Relaxed structures from a DFT study of an O vacancy in a stack of amorphous ZrO2 between TiN(001) electrodes

They can include metastable forms and reference structures, such as a clean host or a free molecule. Learned potentials proposed many of the starting structures, and made any amorphous part.

A periodic cell (N65O103Ti65Zr52, net moment 0.9 μB), relaxed in r2SCAN:
285
Lattice="10.79 0 0 0 10.79 0 -0.0182 1.309 27.4217" pbc="T T T"
N 3.3 1.686 0.027
Ti 9.582 2.942 0.031
Ti 2.826 3.76 0.043
Ti 6.992 4.627 0.029
Ti 4.519 6.243 0.047
Ti 3.712 10.435 0.049
N 5.781 0.026 0.091
Ti 7.809 0.387 0.081
Ti 1.305 1.273 0.078
Ti 5.294 2.066 0.066
N 0.806 3.339 0.054
Ti 0.42 5.395 0.067
N 2.451 5.824 0.091
N 6.606 6.647 0.066
Ti 8.661 7.05 0.066
Ti 2.064 7.925 0.107
Ti 6.158 8.709 0.109
Ti 10.408 9.563 0.085
N 1.639 9.99 0.128
N 7.858 0.431 2.138
Ti 9.942 0.854 2.075
N 5.361 2.099 2.137
Ti 7.434 2.499 2.077
N 9.513 2.921 2.106
N 2.872 3.753 2.128
Ti 4.946 4.18 2.106
N 7.021 4.578 2.095
Ti 9.086 4.982 2.079
N 0.381 5.412 2.134
N 4.531 6.243 2.138
N 8.686 7.066 2.123
Ti 10.777 7.493 2.136
Ti 4.113 8.323 2.14
Ti 8.264 9.152 2.101
N 10.348 9.564 2.15
N 1.222 1.27 2.157
Ti 3.295 1.679 2.156
Ti 0.797 3.34 2.161
Ti 2.462 5.823 2.174
Ti 6.605 6.641 2.159
N 2.046 7.906 2.169
N 6.193 8.732 2.159
Ti 1.628 9.988 2.194
N 3.708 10.401 2.16
Ti 5.783 10.823 2.171
Ti 7.872 0.434 4.246
N 7.44 2.506 4.215
Ti 9.508 2.92 4.24
N 4.949 4.169 4.238
Ti 7.026 4.577 4.214
N 9.096 4.997 4.233
Ti 0.368 5.408 4.237
N 6.61 6.657 4.243
Ti 8.692 7.07 4.231
N 8.276 9.147 4.247
N 9.93 0.849 4.255
Ti 1.201 1.27 4.266
N 3.29 1.682 4.273
Ti 5.369 2.1 4.255
N 0.793 3.342 4.267
Ti 2.879 3.753 4.263
N 2.458 5.832 4.259
Ti 4.534 6.245 4.256
N 10.759 7.49 4.253
Ti 2.051 7.906 4.255
N 4.122 8.321 4.267
Ti 6.198 8.738 4.25
Ti 10.337 9.569 4.261
N 1.631 9.979 4.282
Ti 3.709 10.396 4.291
N 5.785 10.807 4.268
Ti 7.441 2.504 6.338
N 7.022 4.581 6.331
Ti 2.446 5.848 6.346
Ti 6.62 6.669 6.324
N 7.862 0.427 6.375
Ti 9.935 0.846 6.434
N 1.209 1.268 6.362
Ti 3.279 1.668 6.407
N 5.367 2.092 6.37
N 9.51 2.927 6.362
Ti 0.795 3.36 6.378
N 2.87 3.767 6.358
Ti 4.95 4.173 6.38
Ti 9.087 5.007 6.376
N 0.376 5.419 6.369
N 4.537 6.252 6.365
N 8.689 7.075 6.358
Ti 10.759 7.501 6.355
N 2.051 7.91 6.407
Ti 4.137 8.321 6.387
N 6.202 8.736 6.386
Ti 8.272 9.131 6.373
N 10.348 9.564 6.393
Ti 1.632 9.975 6.381
N 3.712 10.387 6.38
Ti 5.794 10.809 6.372
Ti 1.13 1.275 8.414
Ti 5.451 2.067 8.428
N 7.433 2.493 8.435
Ti 9.442 2.941 8.448
Ti 2.865 3.846 8.395
Ti 7.02 4.592 8.42
Ti 0.36 5.482 8.439
N 6.617 6.668 8.396
Ti 8.658 7.086 8.447
Ti 3.727 10.289 8.421
Ti 7.86 0.405 8.452
N 3.275 1.647 8.459
N 0.806 3.388 8.51
N 4.94 4.181 8.52
N 9.079 5.016 8.536
N 2.453 5.843 8.466
Ti 4.539 6.326 8.45
N 10.774 7.49 8.494
N 4.153 8.317 8.536
Ti 6.239 8.724 8.486
N 8.282 9.122 8.504
Ti 10.377 9.501 8.468
N 1.628 9.992 8.503
N 5.806 10.812 8.536
N 9.906 0.84 8.606
Ti 2.057 7.88 8.554
O 2.979 3.573 10.445
O 6.943 4.511 10.41
O 9.577 3.009 10.481
O 4.61 6.325 10.535
O 8.635 6.972 10.487
Zr 3.117 1.457 10.579
O 1.071 1.597 10.597
O 5.19 2.075 10.583
O 2.292 7.994 10.575
O 6.253 8.816 10.626
O 3.98 10.358 10.624
O 10.192 9.534 10.672
O 7.91 10.944 10.682
Zr 4.953 4.364 10.781
Zr 9.921 0.875 10.896
Zr 0.896 3.83 10.911
Zr 8.832 5.007 10.953
Zr 5.955 11.031 11.285
Zr 4.269 8.226 11.368
Zr 8.24 8.69 11.44
Zr 0.848 8.582 11.853
O 1.899 4.975 12.259
O 10.318 4.32 12.524
O 3.182 1.549 12.648
O 10.041 7.735 12.69
O 9.534 1.576 12.773
O 5.236 4.237 12.827
O 7.858 4.803 12.824
O 5.394 9.762 12.812
O 7.462 7.458 13.025
O 2.672 8.776 13.014
O 6.194 1.352 13.08
O 4.723 7.138 13.065
O 8.337 9.882 13.249
Zr 8.848 3.275 13.735
Zr 2.403 10.765 13.744
Zr 4.601 2.52 13.829
Zr 6.308 5.928 13.765
Zr 1.148 4.729 14.018
Zr 9.72 11.05 14.383
O 2.96 3.665 14.478
Zr 8.968 7.795 14.486
Zr 6.425 10.438 14.482
O 0.919 0.878 14.553
O 1.776 6.541 14.676
Zr 3.545 7.664 14.731
O 4.164 11.415 14.822
O 10.505 3.335 14.923
O 8.052 1.408 14.977
O 10.467 9.215 14.991
O 4.803 5.964 15.226
O 7.802 3.949 15.324
O 10.022 6.108 15.364
O 7.412 6.604 15.502
O 5.111 8.908 15.512
O 2.45 9.533 15.53
O 7.753 9.16 15.589
O 5.237 3.075 15.704
Zr 3.77 4.536 16.185
O 1.613 4.429 16.409
O 6.103 11.248 16.501
O 10.163 11.449 16.497
Zr 7.113 2.374 16.63
Zr 0.318 2.499 16.708
Zr 0.629 9.868 16.736
Zr 3.976 10.535 16.694
Zr 8.642 5.222 16.78
Zr 0.994 6.402 16.774
O 3.05 7.032 16.755
Zr 6.609 8.151 17.019
O 1.972 1.224 17.232
O 10.59 8.007 17.274
O 9.183 3.049 17.446
O 6.891 4.317 17.663
O 10.368 5.378 17.983
O 8.02 6.803 18.015
O 5.043 9.262 18.041
O 3.856 3.923 18.079
O 5.324 6.749 18.125
O 2.35 9.438 18.082
O 4.302 0.974 18.259
O 7.634 9.303 18.425
O 7.498 1.557 18.568
O 0.709 2.994 18.693
Zr 3.588 7.708 18.728
O 10.606 9.927 18.715
Zr 2.866 2.381 18.788
O 1.82 6.493 18.788
Zr 9.298 8.266 18.967
Zr 6.112 10.909 19.03
Zr 6.311 5.379 19.264
Zr 9.161 2.503 19.597
Zr 0.696 5.142 19.776
Zr 1.5 10.18 19.814
O 7.86 4.051 20.157
O 5.232 1.604 20.396
O 9.933 6.563 20.383
O 2.44 1.111 20.468
O 2.304 3.718 20.455
O 3.923 6.736 20.529
O 3.482 9.417 20.455
O 10.612 1.031 20.565
O 5.251 4.3 20.609
O 7.199 6.584 20.704
O 6.105 9.953 20.798
O 9.096 9.075 20.903
O 10.266 3.823 20.978
O 1.174 8.697 21.018
O 8.065 1.63 21.211
Zr 3.526 4.925 21.609
O 1.562 6.049 21.567
Zr 6.287 2.793 21.734
Zr 8.654 5.283 21.668
Zr 1.157 2.355 21.813
Zr 4.201 11.21 21.754
Zr 6.935 8.401 21.892
Zr 9.314 10.935 21.991
Zr 10.504 7.744 22.129
Zr 3.129 8.042 22.051
O 5.284 7.904 22.632
O 5.501 1.425 22.931
O 2.775 1.59 22.851
O 8.376 7.112 22.9
O 7.569 4.029 22.966
O 10.427 1.69 23.095
O 1.87 3.897 23.061
O 4.592 3.983 23.083
O 10.433 9.619 23.122
O 3.576 9.756 23.124
O 7.766 10.062 23.092
O 10.256 5.684 23.152
O 3.443 6.258 23.25
O 1.417 7.797 23.431
Zr 1.47 5.738 23.899
Zr 3.32 2.755 24.524
Zr 9.055 6.385 24.829
Zr 4.769 5.729 24.868
Zr 0.244 8.885 24.969
Zr 10.255 2.139 25.133
Zr 7.278 3.61 25.107
Zr 4.072 9.714 25.123
Zr 7.99 10.337 25.118
O 8.018 1.678 25.193
O 6.952 5.744 25.193
O 9.36 4.147 25.282
O 2.89 4.913 25.332
O 1.374 2.57 25.388
O 5.241 3.526 25.41
O 0.294 6.695 25.433
O 4.461 7.608 25.429
O 8.851 8.416 25.366
O 10.195 10.849 25.429
O 3.741 11.749 25.421
O 2.099 9.33 25.531
O 6.09 10.001 25.451
N 7.401 3.785 27.316
N 4.907 5.506 27.315
N 9.06 6.294 27.296
N 9.948 2.157 27.352
N -0.017 8.803 27.383
N 4.094 9.647 27.412
N 8.229 10.437 27.39

A periodic cell (N65O103Ti65Zr52), relaxed in r2SCAN:
285
Lattice="10.79 0 0 0 10.79 0 -0.0182 1.309 27.4217" pbc="T T T"
N 3.293 1.689 0.024
Ti 9.576 2.953 0.027
Ti 2.819 3.761 0.042
Ti 6.993 4.63 0.021
Ti 3.702 10.436 0.05
N 5.774 0.031 0.091
Ti 7.801 0.402 0.08
Ti 1.296 1.272 0.074
Ti 5.289 2.067 0.059
N 0.802 3.341 0.059
Ti 0.412 5.404 0.057
N 2.446 5.826 0.092
Ti 4.513 6.253 0.052
N 6.601 6.654 0.073
Ti 8.657 7.049 0.062
Ti 2.054 7.922 0.087
Ti 6.145 8.716 0.108
Ti 10.403 9.562 0.08
N 1.63 9.991 0.124
N 7.855 0.434 2.137
Ti 9.938 0.855 2.077
N 5.357 2.103 2.132
Ti 7.432 2.502 2.075
N 9.51 2.924 2.104
N 2.869 3.757 2.128
Ti 4.943 4.185 2.101
N 7.019 4.582 2.093
Ti 9.086 4.989 2.087
N 0.377 5.414 2.137
N 4.527 6.248 2.138
N 8.684 7.07 2.128
Ti 10.774 7.497 2.133
Ti 4.105 8.323 2.141
Ti 8.263 9.155 2.107
N 10.344 9.565 2.148
N 1.217 1.271 2.156
Ti 3.288 1.684 2.154
Ti 0.794 3.342 2.158
Ti 2.456 5.826 2.173
Ti 6.604 6.646 2.161
N 2.04 7.909 2.165
N 6.189 8.736 2.159
Ti 1.619 9.985 2.195
N 3.703 10.404 2.157
Ti 5.782 10.826 2.17
Ti 7.871 0.433 4.245
N 7.439 2.507 4.212
Ti 9.508 2.919 4.241
N 4.948 4.171 4.236
Ti 7.026 4.579 4.216
N 9.096 4.998 4.233
Ti 0.367 5.415 4.247
N 6.61 6.66 4.241
Ti 8.697 7.074 4.248
N 9.929 0.848 4.261
Ti 1.199 1.271 4.268
N 3.289 1.685 4.27
Ti 5.369 2.103 4.252
N 0.794 3.343 4.268
Ti 2.877 3.756 4.257
N 2.459 5.837 4.258
Ti 4.538 6.248 4.25
N 10.759 7.494 4.271
Ti 2.049 7.908 4.263
N 4.123 8.324 4.265
Ti 6.194 8.738 4.252
N 8.276 9.148 4.254
Ti 10.339 9.569 4.257
N 1.63 9.982 4.281
Ti 3.707 10.4 4.283
N 5.784 10.809 4.269
Ti 7.439 2.495 6.335
N 7.024 4.581 6.32
N 0.383 5.424 6.346
Ti 6.631 6.674 6.32
N 7.864 0.424 6.375
N 1.209 1.267 6.361
Ti 3.286 1.673 6.405
N 5.369 2.091 6.364
N 9.511 2.923 6.354
Ti 0.798 3.36 6.388
N 2.868 3.768 6.351
Ti 4.944 4.172 6.384
Ti 9.091 5.004 6.369
Ti 2.444 5.842 6.351
N 4.541 6.254 6.355
N 8.697 7.074 6.365
Ti 10.771 7.503 6.41
N 2.055 7.914 6.398
Ti 4.137 8.324 6.385
N 6.208 8.737 6.386
Ti 8.279 9.131 6.382
N 10.353 9.56 6.413
Ti 1.63 9.984 6.376
N 3.713 10.39 6.374
Ti 5.797 10.808 6.37
Ti 9.935 0.835 6.451
Ti 1.135 1.261 8.415
N 3.279 1.671 8.448
Ti 5.458 2.074 8.419
N 7.431 2.489 8.438
Ti 9.427 2.933 8.428
Ti 2.87 3.851 8.388
Ti 7.022 4.592 8.391
Ti 0.344 5.454 8.406
N 2.481 5.842 8.435
Ti 4.55 6.321 8.438
N 6.63 6.666 8.413
Ti 8.647 7.066 8.431
Ti 3.728 10.305 8.422
N 0.808 3.397 8.545
N 4.939 4.179 8.515
N 9.076 5.001 8.514
Ti 2.123 7.916 8.511
N 4.169 8.323 8.545
Ti 6.226 8.712 8.487
N 8.286 9.107 8.514
Ti 10.392 9.503 8.525
N 1.639 9.996 8.491
Ti 7.855 11.179 8.451
N 9.902 0.828 8.621
N 0.033 7.469 8.649
N 5.804 10.814 8.554
O 6.935 4.534 10.405
Zr 3.118 1.481 10.543
O 9.589 3.017 10.457
O 4.578 6.311 10.525
O 8.867 6.941 10.521
O 1.074 1.53 10.621
O 5.187 2.086 10.591
O 2.935 3.623 10.556
O 2.255 7.954 10.565
O 6.253 8.792 10.613
O 3.939 10.353 10.646
Zr 4.947 4.359 10.732
O 10.161 9.489 10.707
O 7.894 10.918 10.67
Zr 0.857 3.853 10.821
Zr 9.926 0.809 10.851
Zr 8.784 4.913 10.982
Zr 0.446 7.234 11.056
Zr 5.947 11.01 11.246
Zr 4.242 8.189 11.365
Zr 8.244 8.688 11.406
O 1.45 5.561 12.007
O 10.367 4.147 12.537
O 3.221 1.502 12.605
O 9.34 1.498 12.698
O 10.091 7.559 12.693
O 5.268 4.23 12.79
O 5.461 9.752 12.791
O 7.9 4.693 12.858
O 7.471 7.353 12.947
O 2.951 8.742 13.014
O 6.238 1.341 13.069
O 4.78 7.053 13.06
O 8.392 9.759 13.234
O 0.704 10.965 13.23
Zr 2.575 10.589 13.592
Zr 4.636 2.484 13.707
Zr 6.314 5.871 13.748
Zr 8.927 3.171 13.767
Zr 1.125 4.796 13.958
O 2.916 3.751 14.241
Zr 9.776 10.928 14.272
Zr 8.982 7.69 14.407
Zr 6.437 10.41 14.48
O 1.813 6.537 14.691
Zr 3.574 7.633 14.714
O 4.177 11.424 14.759
O 10.671 3.249 14.871
O 8.165 1.297 15.038
O 10.367 9.104 15.06
O 4.766 5.933 15.29
O 10.087 6.003 15.307
O 7.913 3.845 15.376
O 7.444 6.509 15.457
O 5.058 8.935 15.486
O 7.682 9.071 15.546
O 2.343 9.745 15.476
O 5.256 3.028 15.6
Zr 3.822 4.384 16.112
O 10.716 11.494 16.128
O 1.695 4.446 16.355
O 6.097 11.254 16.446
Zr 7.186 2.299 16.636
Zr 3.944 10.644 16.651
Zr 0.495 2.648 16.777
Zr 8.656 5.204 16.772
Zr 1.037 6.378 16.765
O 2.922 7.375 16.756
Zr 0.595 9.696 16.752
O 2.357 1.688 17.022
Zr 6.553 8.147 17
O 10.548 7.876 17.365
O 9.271 2.847 17.498
O 6.95 4.269 17.65
O 10.403 5.24 17.92
O 7.983 6.777 17.988
O 4.997 9.292 18.002
O 4.01 4.022 18.071
O 5.268 6.782 18.117
O 2.284 9.659 18.074
O 4.374 0.956 18.272
O 7.56 9.274 18.426
O 7.454 1.52 18.579
O 10.496 9.96 18.635
O 0.905 3.038 18.737
O 1.866 6.426 18.749
Zr 3.56 7.804 18.745
Zr 3.072 2.452 18.851
Zr 9.232 8.223 18.999
Zr 6.09 10.871 19.052
Zr 6.285 5.381 19.205
Zr 9.101 2.482 19.632
Zr 0.731 5.113 19.78
Zr 1.369 10.235 19.837
O 7.835 4.048 20.151
O 9.919 6.538 20.332
O 5.097 1.714 20.388
O 3.417 9.427 20.418
O 10.573 1.013 20.546
O 2.394 1.118 20.459
O 2.372 3.739 20.506
O 3.901 6.787 20.524
O 5.264 4.371 20.618
O 7.185 6.62 20.635
O 6.027 9.999 20.839
O 10.267 3.803 20.95
O 9.041 9.082 20.898
O 1.119 8.685 20.961
O 8.005 1.617 21.212
O 1.561 6.041 21.55
Zr 3.546 4.975 21.619
Zr 8.641 5.303 21.635
Zr 4.157 11.226 21.741
Zr 1.154 2.374 21.806
Zr 6.235 2.825 21.756
Zr 6.902 8.396 21.89
Zr 3.085 8.058 22.036
Zr 9.276 10.938 22.016
Zr 10.458 7.742 22.139
O 5.256 7.91 22.629
O 5.485 1.404 22.909
O 2.749 1.596 22.858
O 8.313 7.088 22.877
O 7.549 4.037 22.958
O 10.4 1.713 23.079
O 1.84 3.897 23.081
O 4.588 3.959 23.064
O 10.237 5.672 23.122
O 10.446 9.658 23.087
O 3.543 9.765 23.108
O 7.749 10.046 23.101
O 3.431 6.274 23.265
O 1.407 7.804 23.396
Zr 1.456 5.746 23.895
Zr 3.303 2.764 24.53
Zr 9.08 6.427 24.775
Zr 4.763 5.748 24.891
Zr 0.195 8.867 24.928
Zr 10.242 2.143 25.119
Zr 7.284 3.645 25.097
Zr 4.04 9.719 25.108
Zr 7.968 10.352 25.134
O 8.001 1.694 25.195
O 6.924 5.759 25.199
O 9.364 4.143 25.284
O 2.881 4.913 25.333
O 1.362 2.564 25.398
O 5.24 3.528 25.406
O 0.311 6.683 25.44
O 4.46 7.623 25.439
O 8.826 8.438 25.383
O 10.172 10.861 25.426
O 3.725 11.753 25.422
O 2.088 9.301 25.527
O 6.067 10.007 25.458
N 7.396 3.795 27.318
N 4.901 5.513 27.314
N 9.059 6.301 27.307
N 9.942 2.161 27.352
N 10.761 8.805 27.392
N 4.082 9.651 27.412
N 8.217 10.445 27.395

A periodic cell (N65O103Ti65Zr52, net moment 0.9 μB), relaxed in r2SCAN:
285
Lattice="10.79 0 0 0 10.79 0 -0.0182 1.309 27.4217" pbc="T T T"
N 3.292 1.691 0.026
Ti 9.577 2.951 0.033
Ti 2.814 3.762 0.047
Ti 6.991 4.635 0.03
N 5.774 0.032 0.092
Ti 7.802 0.396 0.081
Ti 1.297 1.274 0.08
Ti 5.287 2.065 0.064
N 0.8 3.344 0.055
Ti 0.414 5.405 0.068
N 2.444 5.831 0.09
Ti 4.51 6.264 0.062
N 6.601 6.656 0.072
Ti 8.657 7.05 0.068
Ti 2.055 7.928 0.107
Ti 6.15 8.717 0.114
Ti 10.405 9.563 0.089
N 1.631 9.994 0.13
Ti 3.702 10.439 0.061
N 7.855 0.435 2.14
Ti 9.936 0.856 2.075
N 5.356 2.105 2.135
Ti 7.431 2.503 2.073
N 9.51 2.925 2.107
N 2.867 3.759 2.13
Ti 4.943 4.188 2.095
N 7.019 4.583 2.097
Ti 9.084 4.989 2.08
N 0.376 5.415 2.138
N 4.527 6.251 2.142
N 8.684 7.071 2.131
Ti 10.773 7.499 2.13
Ti 4.106 8.327 2.141
Ti 8.264 9.155 2.104
N 1.216 1.274 2.16
Ti 3.287 1.686 2.156
Ti 0.792 3.345 2.159
Ti 2.455 5.828 2.175
Ti 6.605 6.648 2.164
N 2.04 7.912 2.172
N 6.189 8.738 2.163
N 10.344 9.567 2.155
Ti 1.619 9.988 2.201
N 3.703 10.407 2.163
Ti 5.783 10.829 2.174
N 7.438 2.508 4.213
Ti 9.506 2.921 4.243
N 4.947 4.173 4.236
Ti 7.025 4.58 4.218
N 9.095 5 4.232
Ti 0.365 5.417 4.245
N 6.609 6.662 4.244
Ti 8.697 7.075 4.25
Ti 7.87 0.435 4.251
N 9.928 0.85 4.263
Ti 1.197 1.274 4.269
N 3.287 1.687 4.272
Ti 5.368 2.106 4.253
N 0.792 3.345 4.27
Ti 2.876 3.758 4.259
N 2.458 5.838 4.261
Ti 4.537 6.25 4.251
N 10.758 7.496 4.273
Ti 2.047 7.91 4.265
N 4.122 8.327 4.268
Ti 6.194 8.74 4.256
N 8.275 9.15 4.256
Ti 10.337 9.57 4.26
N 1.628 9.984 4.285
Ti 3.707 10.402 4.286
N 5.784 10.811 4.272
Ti 7.437 2.497 6.337
N 7.023 4.583 6.322
N 0.381 5.426 6.347
Ti 6.63 6.676 6.322
N 7.862 0.426 6.376
N 1.208 1.27 6.363
Ti 3.284 1.675 6.408
N 5.367 2.094 6.365
N 9.51 2.925 6.355
Ti 0.796 3.363 6.391
N 2.867 3.77 6.352
Ti 4.943 4.175 6.388
Ti 9.09 5.006 6.374
Ti 2.442 5.844 6.352
N 4.54 6.256 6.357
N 8.695 7.076 6.367
Ti 10.769 7.505 6.416
N 2.054 7.916 6.401
Ti 4.136 8.325 6.39
N 6.206 8.738 6.389
Ti 8.277 9.132 6.387
N 10.351 9.562 6.415
Ti 1.628 9.985 6.377
N 3.712 10.392 6.378
Ti 5.795 10.81 6.372
Ti 9.934 0.838 6.454
Ti 1.134 1.262 8.417
Ti 5.457 2.077 8.42
N 7.429 2.491 8.44
Ti 9.424 2.937 8.428
Ti 2.867 3.853 8.391
Ti 7.019 4.594 8.393
Ti 0.343 5.456 8.409
N 2.479 5.844 8.437
Ti 4.549 6.322 8.44
N 6.628 6.668 8.416
Ti 8.645 7.068 8.433
Ti 3.726 10.308 8.424
N 3.277 1.673 8.45
N 0.806 3.397 8.547
N 4.936 4.181 8.517
N 9.074 5.003 8.518
Ti 2.121 7.917 8.512
Ti 6.223 8.714 8.488
N 8.284 9.109 8.52
Ti 10.391 9.504 8.526
N 1.637 9.998 8.494
Ti 7.851 11.181 8.451
N 9.899 0.829 8.62
N 4.167 8.325 8.55
N 5.801 10.816 8.558
N 0.031 7.471 8.653
O 6.933 4.537 10.408
Zr 3.114 1.484 10.544
O 9.585 3.019 10.459
O 4.575 6.313 10.529
O 8.865 6.945 10.526
O 1.071 1.531 10.626
O 5.186 2.087 10.593
O 2.933 3.625 10.559
O 2.253 7.955 10.568
O 6.249 8.796 10.619
Zr 4.945 4.361 10.731
O 10.158 9.491 10.713
O 3.934 10.354 10.652
O 7.889 10.92 10.675
Zr 9.919 0.814 10.84
Zr 0.854 3.854 10.823
Zr 8.782 4.916 10.982
Zr 0.443 7.237 11.057
Zr 5.942 11.012 11.248
Zr 4.236 8.189 11.365
Zr 8.241 8.693 11.406
O 1.448 5.562 12.013
O 10.364 4.148 12.54
O 3.231 1.504 12.607
O 9.345 1.496 12.701
O 10.093 7.555 12.7
O 5.265 4.234 12.793
O 5.453 9.761 12.8
O 7.897 4.694 12.86
O 7.471 7.355 12.951
O 2.947 8.737 13.018
O 6.241 1.346 13.075
O 4.779 7.055 13.064
O 8.388 9.759 13.24
O 0.719 10.976 13.259
Zr 2.588 10.59 13.593
Zr 4.641 2.489 13.709
Zr 6.314 5.872 13.749
Zr 8.923 3.17 13.765
Zr 1.121 4.796 13.958
O 2.913 3.753 14.249
Zr 9.776 10.93 14.273
Zr 8.983 7.691 14.409
Zr 6.44 10.413 14.483
O 1.817 6.531 14.702
Zr 3.574 7.633 14.716
O 4.177 11.43 14.769
O 10.666 3.25 14.874
O 8.162 1.296 15.042
O 10.367 9.104 15.064
O 4.771 5.937 15.295
O 10.089 6.004 15.317
O 7.91 3.847 15.377
O 7.446 6.51 15.464
O 5.058 8.936 15.493
O 2.349 9.739 15.481
O 5.255 3.032 15.606
O 7.681 9.071 15.551
Zr 3.82 4.389 16.112
O 10.707 11.494 16.132
O 1.69 4.439 16.369
O 6.099 11.254 16.455
Zr 7.184 2.302 16.639
Zr 0.6 9.7 16.747
Zr 3.947 10.639 16.657
Zr 0.485 2.645 16.778
Zr 8.655 5.204 16.774
Zr 1.038 6.374 16.772
O 2.926 7.365 16.766
O 2.338 1.673 17.038
Zr 6.554 8.146 17.001
O 10.557 7.88 17.372
O 9.264 2.855 17.496
O 6.947 4.271 17.654
O 10.399 5.246 17.934
O 7.985 6.777 17.997
O 4.999 9.289 18.01
O 3.999 4.017 18.07
O 5.271 6.78 18.127
O 2.288 9.652 18.082
O 4.374 0.959 18.274
O 7.566 9.277 18.423
O 7.46 1.522 18.585
O 10.499 9.97 18.632
Zr 3.062 2.448 18.848
O 0.877 3.027 18.751
O 1.867 6.419 18.761
Zr 3.562 7.797 18.751
Zr 9.234 8.232 18.992
Zr 6.092 10.873 19.054
Zr 6.292 5.381 19.212
Zr 9.108 2.48 19.633
Zr 0.726 5.108 19.783
Zr 1.368 10.234 19.834
O 7.845 4.05 20.151
O 5.102 1.7 20.397
O 9.925 6.546 20.35
O 3.418 9.424 20.437
O 2.394 1.114 20.457
O 2.364 3.739 20.504
O 3.905 6.781 20.531
O 10.577 1.006 20.555
O 5.265 4.364 20.612
O 7.191 6.606 20.659
O 6.041 9.986 20.833
O 1.118 8.665 20.943
O 9.058 9.078 20.899
O 10.261 3.806 20.967
O 8.013 1.615 21.22
Zr 3.55 4.961 21.62
O 1.558 6.044 21.567
Zr 8.63 5.282 21.653
Zr 4.151 11.211 21.746
Zr 1.152 2.364 21.808
Zr 6.217 2.812 21.769
Zr 6.916 8.398 21.896
Zr 9.275 10.941 22.029
Zr 10.485 7.734 22.116
Zr 3.111 8.046 22.053
O 5.262 7.912 22.623
O 5.49 1.372 22.913
O 2.739 1.578 22.86
O 8.349 7.107 22.883
O 4.576 3.893 23.029
O 7.545 4.043 22.959
O 10.404 1.693 23.085
O 1.834 3.89 23.08
O 10.24 5.69 23.137
O 10.438 9.618 23.098
O 3.545 9.755 23.121
O 7.755 10.042 23.102
O 3.447 6.254 23.273
O 1.403 7.799 23.408
Zr 1.462 5.735 23.898
Zr 3.3 2.759 24.529
Zr 9.049 6.389 24.822
Zr 4.761 5.759 24.945
Zr 0.233 8.888 24.958
Zr 10.243 2.142 25.134
Zr 7.272 3.62 25.117
Zr 4.057 9.736 25.124
Zr 7.977 10.341 25.146
O 8.008 1.683 25.187
O 6.946 5.756 25.196
O 9.356 4.154 25.276
O 2.874 4.908 25.333
O 1.361 2.564 25.395
O 5.232 3.529 25.397
O 0.288 6.699 25.424
O 4.457 7.638 25.437
O 8.845 8.418 25.363
O 10.188 10.85 25.421
O 3.727 11.761 25.423
O 2.086 9.329 25.527
O 6.074 10.009 25.452
N 9.94 2.161 27.35
N 7.394 3.792 27.316
N 4.898 5.518 27.3
N 9.056 6.299 27.294
N 10.765 8.807 27.382
N 4.084 9.657 27.414
N 8.222 10.442 27.394
